Relaxed structures: I4/mcm Ta2Ni(101) on Pbcn W2C(010)

4 cells of Ta2Ni(101) on 4 of W2C(010), with [1-1-1] along [001]; the film is strained by +4.3% and −3.0% in the plane and −0.2% along its normal. The learned potential PET-MAD placed the film on the substrate, for up to three pairs of terminations. DFT then relaxed up to 6 Å on each side of the interface, with the rest of the substrate held and the rest of the film rigid, and the same atoms of each slab alone.

The interface (32 C, 28 Ni, 56 Ta and 64 W atoms), relaxed in r2SCAN+rVV10:
180
Lattice="0 5.1941 0 -18.8192 0 0 0 0 38.4" pbc="T T F"
C -16.471 1.294 7.179
C -11.766 1.294 7.179
C -7.061 1.294 7.179
C -2.356 1.294 7.179
W -15.214 2.858 7.52
W -10.509 2.858 7.52
W -5.804 2.858 7.52
W -1.1 2.858 7.52
W -17.721 4.918 7.522
W -13.016 4.918 7.522
W -8.311 4.918 7.522
W -3.607 4.918 7.522
W -15.199 0.4 8.742
W -10.494 0.4 8.742
W -5.789 0.4 8.742
W -1.085 0.4 8.742
W -17.732 2.187 8.743
W -13.027 2.187 8.743
W -8.322 2.187 8.743
W -3.617 2.187 8.743
C -16.465 3.89 8.751
C -11.76 3.89 8.751
C -7.056 3.89 8.751
C -2.351 3.89 8.751
C -14.114 1.295 10.333
C -9.409 1.295 10.333
C -4.705 1.295 10.333
C 0 1.295 10.333
W -15.332 3.035 10.338
W -10.627 3.035 10.338
W -5.922 3.035 10.338
W -1.218 3.035 10.338
W -17.603 4.747 10.335
W -12.899 4.747 10.335
W -8.194 4.747 10.335
W -3.489 4.747 10.335
W -15.331 0.425 11.813
W -10.626 0.425 11.813
W -5.921 0.425 11.813
W -1.216 0.425 11.813
W -17.605 2.166 11.813
W -12.9 2.166 11.813
W -8.195 2.166 11.813
W -3.49 2.166 11.813
C -14.114 3.893 11.809
C -9.409 3.893 11.809
C -4.705 3.893 11.809
C 0 3.893 11.809
W -15.263 3.006 13.33
W -10.539 2.992 13.348
C -16.474 1.287 13.361
C -11.749 1.268 13.361
C -7.047 1.297 13.379
C -2.355 1.321 13.376
W -5.841 3.029 13.375
W -1.157 3.056 13.356
W -12.969 4.737 13.361
W -17.678 4.76 13.352
W -8.262 4.765 13.361
W -3.575 4.8 13.356
W -15.249 0.396 14.818
W -10.537 0.368 14.836
W -12.979 2.126 14.792
W -17.687 2.185 14.811
W -8.276 2.168 14.828
C -16.46 3.88 14.838
W -5.839 0.442 14.882
W -1.162 0.461 14.865
W -3.567 2.207 14.862
C -11.751 3.843 14.851
C -7.058 3.903 14.877
C -2.382 3.945 14.859
W -15.286 2.935 16.324
C -14.123 1.169 16.396
C -9.464 1.188 16.424
C -0.027 1.361 16.402
W -10.599 2.954 16.402
W -5.868 3.118 16.434
W -1.204 3.121 16.377
W -12.924 4.637 16.405
W -17.604 4.835 16.358
W -3.497 4.867 16.43
C -4.726 1.368 16.479
W -8.223 4.694 16.462
W -12.8 2.11 17.641
W -8.146 2.136 17.687
W -17.565 2.346 17.689
W -15.346 0.119 17.759
W -3.393 2.323 17.802
W -10.69 0.237 17.87
W -5.971 0.511 17.941
W -1.172 0.559 17.91
C -18.726 4.075 17.929
C -14.09 3.689 18.033
C -9.411 3.78 18.003
C -4.637 4.046 17.963
Ta -15.272 2.235 19.285
Ta -10.45 2.458 19.448
Ta -1.179 3.341 19.415
Ni -17.425 4.455 19.441
Ta -5.82 3.182 19.48
Ta -3.53 5.029 19.615
Ta -8.395 4.658 19.747
Ni -12.61 1.037 19.777
Ni -7.769 1.851 20.02
Ta -13.13 3.818 20.055
Ta -17.91 1.76 20.285
Ni -3.484 2.205 20.325
Ta -5.936 0.595 21.197
Ta -10.813 4.812 21.245
Ni -16.221 0.676 21.544
Ta -1.472 1.504 21.498
Ta -15.676 3.466 21.534
Ni -2.2 4.248 21.646
Ni -11.645 2.202 21.658
Ni -6.968 3.366 21.685
Ta -18.524 4.223 21.907
Ta -13.796 0.863 21.965
Ta -9.13 2.033 22.047
Ta -4.509 3.292 22.18
Ta -3.821 0.722 23.199
Ta -17.91 1.828 23.204
Ta -13.206 3.485 23.204
Ta -8.534 4.69 23.203
Ni -1.289 0.417 23.616
Ni -15.403 1.946 23.577
Ni -10.704 3.322 23.556
Ni -6.047 4.559 23.591
Ta -6.679 1.892 23.835
Ta -11.389 0.699 23.859
Ta -1.973 3.081 23.922
Ta -16.102 4.547 23.942
Ta -13.825 0.539 25.134
Ta -9.12 1.837 25.134
Ta -4.415 3.136 25.134
Ta -18.529 4.434 25.134
Ni -5.09 0.529 25.466
Ni -0.385 1.827 25.466
Ni -14.5 3.126 25.466
Ni -9.795 4.424 25.466
Ta -2.565 0.449 25.834
Ta -16.68 1.748 25.834
Ta -11.975 3.046 25.834
Ta -7.27 4.345 25.834
Ta -11.405 0.536 26.98
Ta -6.7 1.835 26.98
Ta -1.995 3.133 26.98
Ta -16.11 4.432 26.98
Ni -8.878 0.453 27.364
Ni -4.173 1.751 27.364
Ni -18.288 3.05 27.364
Ni -13.583 4.348 27.364
Ta -0.162 0.447 27.677
Ta -14.277 1.745 27.677
Ta -9.572 3.044 27.677
Ta -4.867 4.342 27.677
Ta -2.595 0.368 28.933
Ta -16.709 1.667 28.933
Ta -12.005 2.965 28.933
Ta -7.3 4.264 28.933
Ni -12.669 0.395 29.225
Ni -7.965 1.693 29.225
Ni -3.26 2.992 29.225
Ni -17.374 4.29 29.225
Ta -10.146 0.307 29.601
Ta -5.441 1.605 29.601
Ta -0.737 2.904 29.601
Ta -14.851 4.202 29.601
Ta -0.18 0.42 30.639
Ta -14.294 1.718 30.639
Ta -9.589 3.017 30.639
Ta -4.885 4.315 30.639
Ni -16.484 0.367 31.15
Ni -11.779 1.665 31.15
Ni -7.074 2.964 31.15
Ni -2.37 4.262 31.15
Ta -7.665 0.371 31.266
Ta -2.961 1.67 31.266
Ta -17.075 2.969 31.266
Ta -12.37 4.267 31.266

The strained slab of I4/mcm Ta2Ni(101) alone (28 Ni and 56 Ta atoms), relaxed in r2SCAN+rVV10:
84
Lattice="0 5.1941 0 -18.8192 0 0 0 0 25.6" pbc="T T F"
Ta -15.1 0.854 6.955
Ta -10.393 2.152 6.955
Ta -5.688 3.452 6.955
Ta -0.986 4.759 6.955
Ni -12.535 0.721 7.103
Ni -7.829 2.02 7.103
Ni -3.124 3.319 7.104
Ni -17.24 4.616 7.103
Ta -3.76 0.729 7.541
Ta -17.874 2.027 7.542
Ta -13.17 3.325 7.541
Ta -8.464 4.625 7.541
Ta -6.16 0.661 8.666
Ta -1.457 1.961 8.667
Ta -15.57 3.257 8.667
Ta -10.866 4.556 8.666
Ni -16.264 0.648 9.037
Ni -11.559 1.946 9.037
Ni -6.854 3.245 9.037
Ni -2.15 4.544 9.037
Ta -13.723 0.586 9.362
Ta -9.018 1.885 9.362
Ta -4.313 3.184 9.362
Ta -18.428 4.484 9.362
Ta -3.777 0.653 10.541
Ta -17.892 1.952 10.541
Ta -13.187 3.249 10.541
Ta -8.482 4.548 10.541
Ni -1.246 0.572 10.916
Ni -15.36 1.87 10.916
Ni -10.655 3.168 10.916
Ni -5.951 4.467 10.916
Ta -11.321 0.558 11.245
Ta -6.616 1.857 11.245
Ta -1.911 3.156 11.246
Ta -16.026 4.454 11.245
Ta -13.769 0.505 12.471
Ta -9.065 1.804 12.471
Ta -4.36 3.102 12.471
Ta -18.474 4.401 12.471
Ni -5.035 0.495 12.804
Ni -0.33 1.793 12.804
Ni -14.444 3.092 12.804
Ni -9.74 4.391 12.804
Ta -2.51 0.415 13.171
Ta -16.624 1.714 13.171
Ta -11.92 3.012 13.171
Ta -7.215 4.311 13.171
Ta -11.35 0.503 14.317
Ta -6.645 1.801 14.317
Ta -1.94 3.1 14.317
Ta -16.054 4.398 14.317
Ni -8.823 0.419 14.702
Ni -4.118 1.718 14.702
Ni -18.232 3.016 14.702
Ni -13.528 4.315 14.702
Ta -0.107 0.413 15.015
Ta -14.221 1.711 15.015
Ta -9.517 3.01 15.015
Ta -4.812 4.308 15.015
Ta -2.54 0.335 16.27
Ta -16.654 1.633 16.27
Ta -11.949 2.932 16.27
Ta -7.245 4.23 16.27
Ni -12.614 0.361 16.562
Ni -7.909 1.66 16.562
Ni -3.204 2.958 16.562
Ni -17.319 4.257 16.562
Ta -10.091 0.273 16.938
Ta -5.386 1.572 16.938
Ta -0.681 2.87 16.938
Ta -14.796 4.169 16.938
Ta -0.124 0.386 17.976
Ta -14.239 1.685 17.976
Ta -9.534 2.983 17.976
Ta -4.829 4.282 17.976
Ni -16.429 0.333 18.487
Ni -11.724 1.631 18.487
Ni -7.019 2.93 18.487
Ni -2.314 4.229 18.487
Ta -7.61 0.338 18.603
Ta -2.905 1.636 18.603
Ta -17.02 2.935 18.603
Ta -12.315 4.233 18.603

The interface (32 C, 28 Ni, 56 Ta and 64 W atoms), relaxed in r2SCAN+rVV10:
180
Lattice="0 5.1941 0 -18.8192 0 0 0 0 38.4" pbc="T T F"
C -16.471 3.896 7.157
C -11.767 3.896 7.157
C -7.062 3.896 7.157
C -2.357 3.896 7.157
W -15.475 0.396 7.443
W -10.771 0.396 7.443
W -6.066 0.396 7.443
W -1.361 0.396 7.443
W -17.45 2.192 7.447
W -12.745 2.192 7.447
W -8.04 2.192 7.447
W -3.335 2.192 7.447
C -14.115 1.294 8.784
C -9.411 1.294 8.784
C -4.706 1.294 8.784
C -0.001 1.294 8.784
W -15.307 3.009 8.791
W -10.602 3.009 8.791
W -5.897 3.009 8.791
W -1.192 3.009 8.791
W -17.625 4.775 8.792
W -12.921 4.775 8.792
W -8.216 4.775 8.792
W -3.511 4.775 8.792
W -15.319 0.425 10.313
W -10.614 0.425 10.313
W -5.91 0.425 10.313
W -1.205 0.425 10.313
W -17.616 2.167 10.31
W -12.911 2.167 10.31
W -8.207 2.167 10.31
W -3.502 2.167 10.31
C -14.115 3.893 10.3
C -9.41 3.893 10.3
C -4.705 3.893 10.3
C 0 3.893 10.3
W -15.254 3.02 11.824
W -10.549 3.02 11.824
W -5.844 3.02 11.824
W -1.139 3.02 11.824
W -17.681 4.77 11.826
W -12.976 4.77 11.826
W -8.271 4.77 11.826
W -3.566 4.77 11.826
C -16.467 1.299 11.85
C -11.762 1.299 11.85
C -7.057 1.299 11.85
C -2.352 1.299 11.85
W -15.255 0.419 13.332
W -10.558 0.429 13.339
W -5.865 0.427 13.348
W -1.154 0.407 13.338
W -17.661 2.16 13.329
W -12.965 2.186 13.322
W -8.267 2.198 13.327
C -16.466 3.893 13.298
C -11.771 3.911 13.306
C -7.051 3.902 13.327
C -2.35 3.88 13.318
W -3.545 2.153 13.36
C -18.796 1.274 14.849
W -15.307 3.018 14.833
W -3.521 4.745 14.846
C -14.096 1.299 14.875
C -9.428 1.345 14.902
C -4.757 1.282 14.89
W -5.923 3.022 14.905
W -1.183 2.994 14.866
W -10.623 3.064 14.854
W -17.592 4.74 14.856
W -12.915 4.782 14.886
W -8.204 4.837 14.87
W -15.365 0.376 16.316
W -1.133 0.353 16.341
W -3.509 2.101 16.33
C -9.431 3.996 16.324
W -10.687 0.501 16.407
W -17.611 2.113 16.36
W -12.934 2.199 16.382
W -8.2 2.287 16.352
C -18.726 3.866 16.396
C -14.098 3.931 16.37
C -4.721 3.901 16.383
W -5.913 0.49 16.486
W -15.375 2.952 17.711
W -3.257 4.538 17.721
W -1.186 2.892 17.774
W -10.598 3.033 17.766
W -8.385 5.058 17.839
C -2.247 1.138 17.893
C -16.342 1.13 18.018
C -11.796 1.338 18.042
C -7.152 1.516 18.021
W -5.812 3.069 17.953
W -17.524 4.595 17.969
W -13.116 4.937 18.015
Ta -3.75 1.672 19.276
Ni -1.087 0.453 19.364
Ta -17.706 1.918 19.424
Ta -12.955 2.62 19.412
Ta -8.222 2.966 19.395
Ta -10.721 0.005 19.561
Ta -6.353 0.5 19.741
Ni -15.078 1.319 19.654
Ni -4.311 4.272 19.784
Ni -10.481 2.4 20.142
Ta -15.664 4.03 20.206
Ta -1.692 3.084 20.374
Ta -13.316 0.094 21.21
Ta -18.234 4.254 21.208
Ta -8.618 1.09 21.403
Ni -0.118 1.537 21.627
Ni -4.81 0.276 21.724
Ni -14.157 2.675 21.651
Ta -4.213 2.829 21.675
Ni -9.465 3.884 21.665
Ta -2.331 0.279 21.882
Ta -16.353 1.413 21.973
Ta -6.973 3.793 21.978
Ta -11.699 2.638 22.189
Ta -11.088 0.113 23.218
Ta -1.686 2.889 23.233
Ta -15.832 4.063 23.203
Ta -6.413 1.383 23.258
Ni -17.993 2.722 23.52
Ni -3.848 1.405 23.637
Ni -13.317 3.968 23.558
Ni -8.569 5.129 23.592
Ta -18.675 0.12 23.867
Ta -13.959 1.308 23.866
Ta -9.257 2.557 23.889
Ta -4.569 4.047 24.001
Ta -16.408 1.288 25.136
Ta -11.703 2.587 25.136
Ta -6.998 3.885 25.136
Ta -2.293 5.184 25.136
Ni -7.673 1.278 25.469
Ni -2.968 2.576 25.469
Ni -17.083 3.875 25.469
Ni -12.378 5.173 25.469
Ta -5.148 1.198 25.836
Ta -0.444 2.497 25.836
Ta -14.558 3.795 25.836
Ta -9.853 5.094 25.836
Ta -13.988 1.285 26.982
Ta -9.283 2.584 26.982
Ta -4.578 3.882 26.982
Ta -18.693 5.181 26.982
Ni -11.461 1.202 27.367
Ni -6.756 2.5 27.367
Ni -2.052 3.799 27.367
Ni -16.166 5.097 27.367
Ta -2.745 1.196 27.68
Ta -16.86 2.494 27.68
Ta -12.155 3.793 27.68
Ta -7.45 5.091 27.68
Ta -5.178 1.117 28.935
Ta -0.473 2.416 28.935
Ta -14.588 3.714 28.935
Ta -9.883 5.013 28.935
Ni -15.252 1.144 29.228
Ni -10.548 2.442 29.228
Ni -5.843 3.741 29.228
Ni -1.138 5.04 29.228
Ta -12.729 1.056 29.603
Ta -8.024 2.354 29.603
Ta -3.32 3.653 29.603
Ta -17.434 4.952 29.603
Ta -2.763 1.169 30.642
Ta -16.877 2.467 30.642
Ta -12.172 3.766 30.642
Ta -7.468 5.064 30.642
Ni -0.248 1.116 31.152
Ni -14.362 2.414 31.152
Ni -9.658 3.713 31.152
Ni -4.953 5.011 31.152
Ta -10.248 1.12 31.268
Ta -5.544 2.419 31.268
Ta -0.839 3.717 31.268
Ta -14.953 5.016 31.268

The interface (32 C, 28 Ni, 56 Ta and 64 W atoms), relaxed in r2SCAN+rVV10:
180
Lattice="0 5.1941 0 -18.8192 0 0 0 0 38.4" pbc="T T F"
C -16.471 3.896 6.969
C -11.767 3.896 6.969
C -7.062 3.896 6.969
C -2.357 3.896 6.969
W -15.475 0.396 7.256
W -10.771 0.396 7.256
W -6.066 0.396 7.256
W -1.361 0.396 7.256
W -17.45 2.192 7.259
W -12.745 2.192 7.259
W -8.04 2.192 7.259
W -3.335 2.192 7.259
C -14.115 1.294 8.596
C -9.411 1.294 8.596
C -4.706 1.294 8.596
C -0.001 1.294 8.596
W -15.307 3.009 8.603
W -10.602 3.009 8.603
W -5.897 3.009 8.603
W -1.192 3.009 8.603
W -17.625 4.775 8.605
W -12.921 4.775 8.605
W -8.216 4.775 8.605
W -3.511 4.775 8.605
W -15.319 0.425 10.126
W -10.614 0.425 10.126
W -5.91 0.425 10.126
W -1.205 0.425 10.126
W -17.616 2.167 10.123
W -12.911 2.167 10.123
W -8.207 2.167 10.123
W -3.502 2.167 10.123
C -14.115 3.893 10.112
C -9.41 3.893 10.112
C -4.705 3.893 10.112
C 0 3.893 10.112
W -15.254 3.02 11.637
W -10.549 3.02 11.637
W -5.844 3.02 11.637
W -1.139 3.02 11.637
W -17.681 4.77 11.639
W -12.976 4.77 11.639
W -8.271 4.77 11.639
W -3.566 4.77 11.639
C -16.467 1.299 11.663
C -11.762 1.299 11.663
C -7.057 1.299 11.663
C -2.352 1.299 11.663
W -10.549 0.409 13.136
W -5.849 0.415 13.142
W -17.677 2.176 13.149
W -12.965 2.163 13.148
W -3.558 2.193 13.144
C -16.482 3.898 13.129
C -11.76 3.886 13.12
C -7.054 3.893 13.122
C -2.344 3.905 13.124
W -15.282 0.42 13.159
W -1.169 0.448 13.181
W -8.237 2.158 13.168
W -10.579 2.984 14.643
C -14.146 1.28 14.666
C -9.361 1.261 14.687
C -4.72 1.311 14.682
C -0.023 1.345 14.7
W -15.342 3.018 14.674
W -5.906 3.023 14.688
W -1.215 3.064 14.707
W -12.934 4.729 14.655
W -8.171 4.739 14.705
W -17.629 4.816 14.679
W -3.517 4.797 14.665
W -10.634 0.336 16.061
W -12.917 2.147 16.092
W -17.605 2.241 16.139
W -3.504 2.225 16.121
W -15.322 0.433 16.207
W -5.893 0.427 16.182
C -9.363 3.828 16.185
C -14.163 3.878 16.202
C -4.718 3.914 16.188
C -0.017 3.991 16.208
W -8.232 2.053 16.309
W -1.126 0.608 16.353
C -11.786 1.211 17.575
W -10.688 3.035 17.601
W -3.475 4.938 17.592
W -5.961 2.965 17.662
W -15.412 3.071 17.731
W -1.336 3.265 17.692
W -12.812 4.522 17.656
W -8.081 4.633 17.693
W -17.528 4.774 17.682
C -16.401 1.295 17.844
C -2.356 1.464 17.904
C -7.031 1.205 17.952
Ta -10.177 0.676 18.874
Ta -13.428 1.517 18.947
Ta -18.14 2.088 18.921
Ta -3.837 2.483 19.13
Ta -5.479 0.311 19.294
Ta -9.219 3.163 19.864
Ni -7.79 0.923 19.996
Ta -14.153 3.986 20.018
Ta -0.18 4.785 19.964
Ni -2.696 4.876 20.043
Ni -16.645 3.768 20.11
Ta -15.977 1.143 20.317
Ni -11.732 2.503 20.274
Ta -1.683 2.288 20.615
Ta -6.531 3.393 20.595
Ta -11.473 4.883 20.849
Ta -13.638 1.103 21.838
Ta -18.179 2.323 21.812
Ta -4.134 3.658 21.816
Ni -3.528 1.031 21.888
Ta -8.861 4.927 21.902
Ni -8.17 2.238 22.096
Ni -17.601 4.927 22.087
Ni -12.931 3.576 22.216
Ta -5.988 0.831 22.272
Ta -10.662 2.222 22.473
Ta -15.474 3.563 22.481
Ta -1.373 4.798 22.513
Ta -15.99 1.024 23.648
Ta -1.875 2.261 23.639
Ta -6.539 3.57 23.604
Ta -11.26 4.913 23.724
Ni -18.499 0.911 24.016
Ni -4.391 2.173 23.969
Ni -9.061 3.506 24.024
Ni -13.809 4.84 24.026
Ta -8.401 0.909 24.354
Ta -13.106 2.207 24.354
Ta -17.811 3.506 24.354
Ta -3.696 4.804 24.354
Ta -5.953 0.866 25.578
Ta -10.658 2.165 25.578
Ta -15.363 3.463 25.578
Ta -1.248 4.762 25.578
Ni -14.688 0.856 25.911
Ni -0.573 2.154 25.911
Ni -5.278 3.453 25.911
Ni -9.983 4.751 25.911
Ta -17.212 0.776 26.279
Ta -3.098 2.075 26.279
Ta -7.803 3.373 26.279
Ta -12.508 4.672 26.279
Ta -8.36 0.864 27.422
Ta -13.065 2.162 27.422
Ta -17.77 3.461 27.422
Ta -3.656 4.759 27.422
Ni -10.902 0.786 27.805
Ni -15.607 2.084 27.805
Ni -1.492 3.383 27.805
Ni -6.197 4.681 27.805
Ta -0.812 0.781 28.117
Ta -5.516 2.08 28.117
Ta -10.221 3.378 28.117
Ta -14.926 4.677 28.117
Ta -17.188 0.803 29.462
Ta -3.073 2.102 29.462
Ta -7.778 3.4 29.462
Ta -12.483 4.699 29.462
Ni -7.108 0.707 29.701
Ni -11.813 2.006 29.701
Ni -16.517 3.304 29.701
Ni -2.403 4.603 29.701
Ta -9.617 0.634 29.959
Ta -14.322 1.932 29.959
Ta -0.208 3.231 29.959
Ta -4.913 4.529 29.959
Ta -0.838 0.736 30.976
Ta -5.543 2.034 30.976
Ta -10.247 3.333 30.976
Ta -14.952 4.631 30.976
Ni -3.462 0.715 31.477
Ni -8.167 2.013 31.477
Ni -12.872 3.312 31.477
Ni -17.576 4.61 31.477

The strained slab of I4/mcm Ta2Ni(101) alone (28 Ni and 56 Ta atoms), relaxed in r2SCAN+rVV10:
84
Lattice="0 5.1941 0 -18.8192 0 0 0 0 25.6" pbc="T T F"
Ta -13.68 1.118 6.575
Ta -18.384 2.416 6.575
Ta -4.27 3.715 6.575
Ta -8.975 5.013 6.575
Ta -4.93 1.228 7.526
Ta -9.635 2.526 7.526
Ta -14.339 3.825 7.526
Ta -0.225 5.123 7.525
Ni -7.397 1.166 7.755
Ni -12.101 2.465 7.755
Ni -16.806 3.763 7.755
Ni -2.692 5.062 7.755
Ta -16.139 1.103 7.97
Ta -2.024 2.402 7.97
Ta -6.729 3.701 7.97
Ta -11.434 4.999 7.97
Ta -13.691 1.072 9.325
Ta -18.395 2.371 9.325
Ta -4.281 3.669 9.325
Ta -8.986 4.968 9.325
Ni -3.591 1.075 9.65
Ni -8.295 2.374 9.65
Ni -13 3.672 9.65
Ni -17.705 4.971 9.65
Ta -6.139 1.011 10.057
Ta -10.844 2.31 10.057
Ta -15.549 3.608 10.057
Ta -1.434 4.907 10.057
Ta -16.085 1.068 11.185
Ta -1.97 2.367 11.185
Ta -6.675 3.665 11.185
Ta -11.38 4.964 11.185
Ni -18.594 0.993 11.56
Ni -4.48 2.292 11.56
Ni -9.185 3.59 11.56
Ni -13.889 4.889 11.56
Ta -8.514 0.976 11.897
Ta -13.219 2.275 11.897
Ta -17.924 3.573 11.897
Ta -3.81 4.872 11.897
Ta -6.066 0.933 13.121
Ta -10.771 2.232 13.121
Ta -15.476 3.53 13.121
Ta -1.362 4.829 13.121
Ni -14.801 0.923 13.454
Ni -0.686 2.221 13.454
Ni -5.391 3.52 13.454
Ni -10.096 4.819 13.454
Ta -17.326 0.844 13.821
Ta -3.211 2.142 13.821
Ta -7.916 3.441 13.821
Ta -12.621 4.739 13.821
Ta -8.474 0.931 14.965
Ta -13.178 2.23 14.965
Ta -17.883 3.528 14.965
Ta -3.769 4.827 14.965
Ni -11.015 0.853 15.348
Ni -15.72 2.151 15.348
Ni -1.606 3.45 15.348
Ni -6.311 4.748 15.348
Ta -0.925 0.849 15.66
Ta -5.63 2.147 15.66
Ta -10.334 3.446 15.66
Ta -15.039 4.744 15.66
Ta -17.301 0.871 17.004
Ta -3.187 2.169 17.004
Ta -7.891 3.468 17.004
Ta -12.596 4.766 17.004
Ni -7.221 0.775 17.243
Ni -11.926 2.073 17.243
Ni -16.631 3.372 17.243
Ni -2.516 4.67 17.243
Ta -9.731 0.701 17.502
Ta -14.435 2 17.502
Ta -0.321 3.298 17.502
Ta -5.026 4.597 17.502
Ta -0.951 0.803 18.519
Ta -5.656 2.102 18.519
Ta -10.361 3.4 18.519
Ta -15.065 4.699 18.519
Ni -3.575 0.782 19.02
Ni -8.28 2.081 19.02
Ni -12.985 3.379 19.02
Ni -17.69 4.678 19.02
